Relaxed crystal structures

Cu3Se2S (P63/mmc), relaxed in r2SCAN+rVV10:
{"group": "P6_3/mmc", "cell": {"a": 3.873, "c": 16.998}, "sites": [["Cu", "2d", "1/3", "2/3", 0.75], ["Cu", "4f", "1/3", "2/3", 0.1155], ["S", "2c", "1/3", "2/3", 0.25], ["Se", "4e", 0, 0, 0.0701]]}

Ta4Se2S5 (R3), relaxed in r2SCAN+rVV10:
{"group": "R3", "cell": {"a": 8.887, "c": 18.087}, "sites": [["Ta", "3a", 0, 0, -0.002], ["Ta", "9b", 0.1447, 0.43, -0.0034], ["Ta", "9b", 0.8531, 0.571, -0.0013], ["Ta", "3a", 0, 0, 0.18], ["S", "9b", 0.8101, 0.7645, 0.0853], ["Se", "9b", 0.5235, 0.9061, 0.0907], ["S", "3a", "2/3", "1/3", 0.0836], ["S", "9b", 0.8101, 0.7642, -0.0862], ["S", "9b", 0.5351, 0.9178, -0.0876], ["Se", "3a", "2/3", "1/3", -0.0952]]}

Ta10Se5S14 (R3), relaxed in r2SCAN+rVV10:
{"group": "R3", "cell": {"a": 14.645, "c": 18.367}, "sites": [["Ta", "3a", 0, 0, 0], ["Ta", "9b", 0.1146, 0.2671, -0.0013], ["Ta", "9b", 0.9006, 0.7346, 0.0001], ["Ta", "9b", 0.2113, 0.5249, -0.0075], ["Ta", "9b", 0.796, 0.4792, -0.0024], ["Ta", "9b", 0.9517, 0.3729, -0.0027], ["Ta", "9b", 0.0476, 0.6318, -0.0035], ["Ta", "3a", 0, 0, 0.1789], ["S", "3a", "2/3", "1/3", 0.0765], ["Se", "9b", 0.7688, 0.5966, 0.0907], ["S", "9b", 0.5597, 0.0684, 0.082], ["S", "9b", 0.8775, 0.8607, 0.0842], ["Se", "9b", 0.4548, 0.8074, 0.0848], ["S", "9b", 0.6125, 0.7028, 0.0795], ["S", "9b", 0.7155, 0.9637, 0.0853], ["Se", "3a", "2/3", "1/3", -0.0927], ["S", "9b", 0.7712, 0.5984, -0.0835], ["S", "9b", 0.5615, 0.0715, -0.0881], ["Se", "9b", 0.8757, 0.8573, -0.0896], ["S", "9b", 0.463, 0.8167, -0.0905], ["S", "9b", 0.6174, 0.7041, -0.0877], ["S", "9b", 0.7204, 0.9668, -0.0879]]}

Ta7Se4S9 (R3), relaxed in r2SCAN+rVV10:
{"group": "R3", "cell": {"a": 12.122, "c": 18.261}, "sites": [["Ta", "3a", 0, 0, 0], ["Ta", "9b", 0.0709, 0.3025, -0.0005], ["Ta", "9b", 0.9248, 0.6973, 0.0001], ["Ta", "9b", 0.1537, 0.6188, -0.0046], ["Ta", "9b", 0.8568, 0.3881, -0.0005], ["Ta", "3a", 0, 0, 0.1815], ["Se", "3a", "2/3", "1/3", 0.0871], ["S", "9b", 0.7441, 0.6406, 0.0849], ["S", "9b", 0.5914, 0.024, 0.082], ["S", "9b", 0.8219, 0.9477, 0.0871], ["Se", "9b", 0.5121, 0.7161, 0.0886], ["Se", "3a", "2/3", "1/3", -0.0888], ["S", "9b", 0.7462, 0.6411, -0.0852], ["S", "9b", 0.5942, 0.0285, -0.0862], ["Se", "9b", 0.8218, 0.9492, -0.0934], ["S", "9b", 0.5234, 0.7185, -0.0873]]}

Ta21Se5S4 (P4), relaxed in r2SCAN+rVV10:
{"group": "P4", "cell": {"a": 7.483, "c": 9.552}, "sites": [["Ta", "1a", 0, 0, 0.745], ["Ta", "4d", 0.1984, 0.3992, 0.7451], ["Ta", "1b", 0.5, 0.5, 0.9166], ["Ta", "4d", 0.6994, 0.8994, 0.9153], ["Ta", "1a", 0, 0, 0.0791], ["Ta", "4d", 0.1999, 0.4026, 0.0758], ["Ta", "1b", 0.5, 0.5, 0.254], ["Ta", "4d", 0.7086, 0.9025, 0.2566], ["Ta", "1a", 0, 0, 0.4089], ["S", "4d", 0.2005, 0.4058, 0.349], ["Se", "1b", 0.5, 0.5, 0.6186], ["Se", "4d", 0.7036, 0.9017, 0.6117]]}

Ta4SeS (P4mm), relaxed in r2SCAN+rVV10:
{"group": "P4mm", "cell": {"a": 3.339, "c": 9.618}, "sites": [["Ta", "1a", 0, 0, 0.745], ["Ta", "1b", 0.5, 0.5, 0.9157], ["Ta", "1a", 0, 0, 0.0749], ["Ta", "1b", 0.5, 0.5, 0.2511], ["S", "1a", 0, 0, 0.3499], ["Se", "1b", 0.5, 0.5, 0.6176]]}

Ta7Se2S (C2/m), relaxed in r2SCAN+rVV10:
{"group": "C2/m", "cell": {"a": 43.709, "b": 3.331, "c": 10.239, "beta": 104.96}, "sites": [["Ta", "4i", 0.9945, 0, 0.8448], ["Ta", "4i", 0.0606, 0, 0.808], ["Ta", "4i", 0.1358, 0, 0.7822], ["Ta", "4i", 0.2116, 0, 0.7573], ["Ta", "4i", 0.2886, 0, 0.7381], ["Ta", "4i", 0.3625, 0, 0.7196], ["Ta", "4i", 0.4397, 0, 0.7102], ["Ta", "4i", 0.5129, 0, 0.6573], ["Ta", "4i", 0.5864, 0, 0.6287], ["Ta", "4i", 0.6615, 0, 0.6049], ["Ta", "4i", 0.7373, 0, 0.5824], ["Ta", "4i", 0.8127, 0, 0.5598], ["Ta", "4i", 0.8882, 0, 0.5392], ["Ta", "4i", 0.9622, 0, 0.5192], ["Se", "4i", 0.5362, 0, 0.9973], ["Se", "4i", 0.608, 0, 0.9187], ["Se", "4i", 0.683, 0, 0.8909], ["Se", "4i", 0.7591, 0, 0.8661], ["S", "4i", 0.8328, 0, 0.8296], ["S", "4i", 0.9061, 0, 0.8022]]}

Ta7Se2S (C2/m), relaxed in r2SCAN+rVV10:
{"group": "C2/m", "cell": {"a": 30.565, "b": 3.331, "c": 13.686, "beta": 129.57}, "sites": [["S", "2a", 0, 0, 0], ["Se", "4i", 0.091, 0, 0.9411], ["Se", "4i", 0.183, 0, 0.8879], ["Se", "4i", 0.2807, 0, 0.8534], ["S", "4i", 0.3766, 0, 0.8124], ["Ta", "4i", 0.5064, 0, 0.8603], ["Ta", "4i", 0.5981, 0, 0.8026], ["Ta", "4i", 0.6937, 0, 0.7541], ["Ta", "4i", 0.7983, 0, 0.7336], ["Ta", "4i", 0.9047, 0, 0.7234], ["Ta", "4i", 0.0004, 0, 0.6759], ["Ta", "4i", 0.0959, 0, 0.6226], ["Ta", "4i", 0.1954, 0, 0.5877], ["Ta", "4i", 0.3, 0, 0.5666], ["Ta", "4i", 0.4039, 0, 0.5478], ["Ta", "2d", 0, 0.5, 0.5]]}

Ta7Se2S (Cm), relaxed in r2SCAN+rVV10:
{"group": "Cm", "cell": {"a": 25.157, "b": 3.338, "c": 13.752, "beta": 109.87}, "sites": [["Ta", "2a", 0, 0, 0], ["Ta", "2a", 0.0004, 0, 0.6649], ["Ta", "2a", 0.0899, 0, 0.5266], ["Ta", "2a", 0.0936, 0, 0.2374], ["Ta", "2a", 0.0985, 0, 0.8984], ["Ta", "2a", 0.1916, 0, 0.7838], ["Ta", "2a", 0.1963, 0, 0.1355], ["Ta", "2a", 0.2925, 0, 0.0295], ["Ta", "2a", 0.3014, 0, 0.3616], ["Ta", "2a", 0.4015, 0, 0.2658], ["Ta", "2a", 0.4024, 0, 0.5969], ["Ta", "2a", 0.4965, 0, 0.493], ["Ta", "2a", 0.5019, 0, 0.8316], ["Ta", "2a", 0.5959, 0, 0.7207], ["Ta", "2a", 0.5996, 0, 0.0703], ["Ta", "2a", 0.6942, 0, 0.9646], ["Ta", "2a", 0.6973, 0, 0.3094], ["Ta", "2a", 0.796, 0, 0.1987], ["Ta", "2a", 0.8035, 0, 0.5342], ["Ta", "2a", 0.8986, 0, 0.4305], ["Ta", "2a", 0.9025, 0, 0.7644], ["Se", "2a", 0.3157, 0, 0.6887], ["Se", "2a", 0.4142, 0, 0.9191], ["Se", "2a", 0.5089, 0, 0.1538], ["Se", "2a", 0.6779, 0, 0.6276], ["Se", "2a", 0.7778, 0, 0.8722], ["Se", "2a", 0.8804, 0, 0.1085], ["S", "2a", 0.2278, 0, 0.4551], ["S", "2a", 0.6147, 0, 0.3815], ["S", "2a", 0.9839, 0, 0.3525]]}

Ta7Se2S (Cm), relaxed in r2SCAN:
{"group": "Cm", "cell": {"a": 25.832, "b": 3.348, "c": 14.274, "beta": 111.87}, "sites": [["Ta", "2a", 0, 0, 0], ["Ta", "2a", -0.0041, 0, 0.6745], ["Ta", "2a", 0.0872, 0, 0.5811], ["Ta", "2a", 0.0962, 0, 0.232], ["Ta", "2a", 0.0967, 0, 0.9062], ["Ta", "2a", 0.1915, 0, 0.8072], ["Ta", "2a", 0.1961, 0, 0.1399], ["Ta", "2a", 0.2904, 0, 0.0444], ["Ta", "2a", 0.3003, 0, 0.3684], ["Ta", "2a", 0.3959, 0, 0.2773], ["Ta", "2a", 0.3997, 0, 0.6037], ["Ta", "2a", 0.4926, 0, 0.5054], ["Ta", "2a", 0.4995, 0, 0.8373], ["Ta", "2a", 0.5923, 0, 0.7391], ["Ta", "2a", 0.5995, 0, 0.0717], ["Ta", "2a", 0.693, 0, 0.9751], ["Ta", "2a", 0.6993, 0, 0.3112], ["Ta", "2a", 0.7945, 0, 0.2087], ["Ta", "2a", 0.8027, 0, 0.538], ["Ta", "2a", 0.8956, 0, 0.4411], ["Ta", "2a", 0.9018, 0, 0.7682], ["Se", "2a", 0.3153, 0, 0.6896], ["Se", "2a", 0.4143, 0, 0.9205], ["Se", "2a", 0.5114, 0, 0.1497], ["Se", "2a", 0.674, 0, 0.6494], ["Se", "2a", 0.7762, 0, 0.8884], ["Se", "2a", 0.8781, 0, 0.1236], ["S", "2a", 0.2278, 0, 0.4559], ["S", "2a", 0.6164, 0, 0.3658], ["S", "2a", 0.9754, 0, 0.3632]]}

Ta7Se2S (Cm), relaxed in r2SCAN+rVV10:
{"group": "Cm", "cell": {"a": 25.28, "b": 3.338, "c": 14.016, "beta": 110.52}, "sites": [["Ta", "2a", 0, 0, 0], ["Ta", "2a", -0.0012, 0, 0.6705], ["Ta", "2a", 0.0923, 0, 0.5712], ["Ta", "2a", 0.0954, 0, 0.2328], ["Ta", "2a", 0.0988, 0, 0.9025], ["Ta", "2a", 0.1959, 0, 0.8], ["Ta", "2a", 0.1976, 0, 0.1374], ["Ta", "2a", 0.2943, 0, 0.0388], ["Ta", "2a", 0.3019, 0, 0.3662], ["Ta", "2a", 0.4001, 0, 0.2719], ["Ta", "2a", 0.4014, 0, 0.601], ["Ta", "2a", 0.4966, 0, 0.5001], ["Ta", "2a", 0.501, 0, 0.8348], ["Ta", "2a", 0.5961, 0, 0.7332], ["Ta", "2a", 0.6003, 0, 0.0701], ["Ta", "2a", 0.6958, 0, 0.9708], ["Ta", "2a", 0.6994, 0, 0.3103], ["Ta", "2a", 0.7969, 0, 0.205], ["Ta", "2a", 0.8027, 0, 0.5367], ["Ta", "2a", 0.8983, 0, 0.4371], ["Ta", "2a", 0.9021, 0, 0.7668], ["Se", "2a", 0.3151, 0, 0.6894], ["Se", "2a", 0.414, 0, 0.9203], ["Se", "2a", 0.5103, 0, 0.1512], ["Se", "2a", 0.6798, 0, 0.6417], ["Se", "2a", 0.7809, 0, 0.8822], ["Se", "2a", 0.882, 0, 0.1171], ["S", "2a", 0.2271, 0, 0.4557], ["S", "2a", 0.6149, 0, 0.3688], ["S", "2a", 0.9803, 0, 0.3569]]}

Ta7Se2S (P4/nmm), relaxed in r2SCAN+rVV10:
{"group": "P4/nmm", "origin": 2, "cell": {"a": 3.338, "c": 32.708}, "sites": [["Ta", "2c", 0.25, 0.25, 0.0254], ["Ta", "2c", 0.25, 0.25, 0.9261], ["Ta", "2c", 0.25, 0.25, 0.1255], ["S", "2c", 0.25, 0.25, 0.8444], ["Se", "2c", 0.25, 0.25, 0.2349], ["Ta", "2c", 0.25, 0.25, 0.7279], ["Ta", "2c", 0.25, 0.25, 0.3225], ["Ta", "2c", 0.25, 0.25, 0.6304], ["Ta", "2c", 0.25, 0.25, 0.4196], ["Se", "2c", 0.25, 0.25, 0.5429]]}
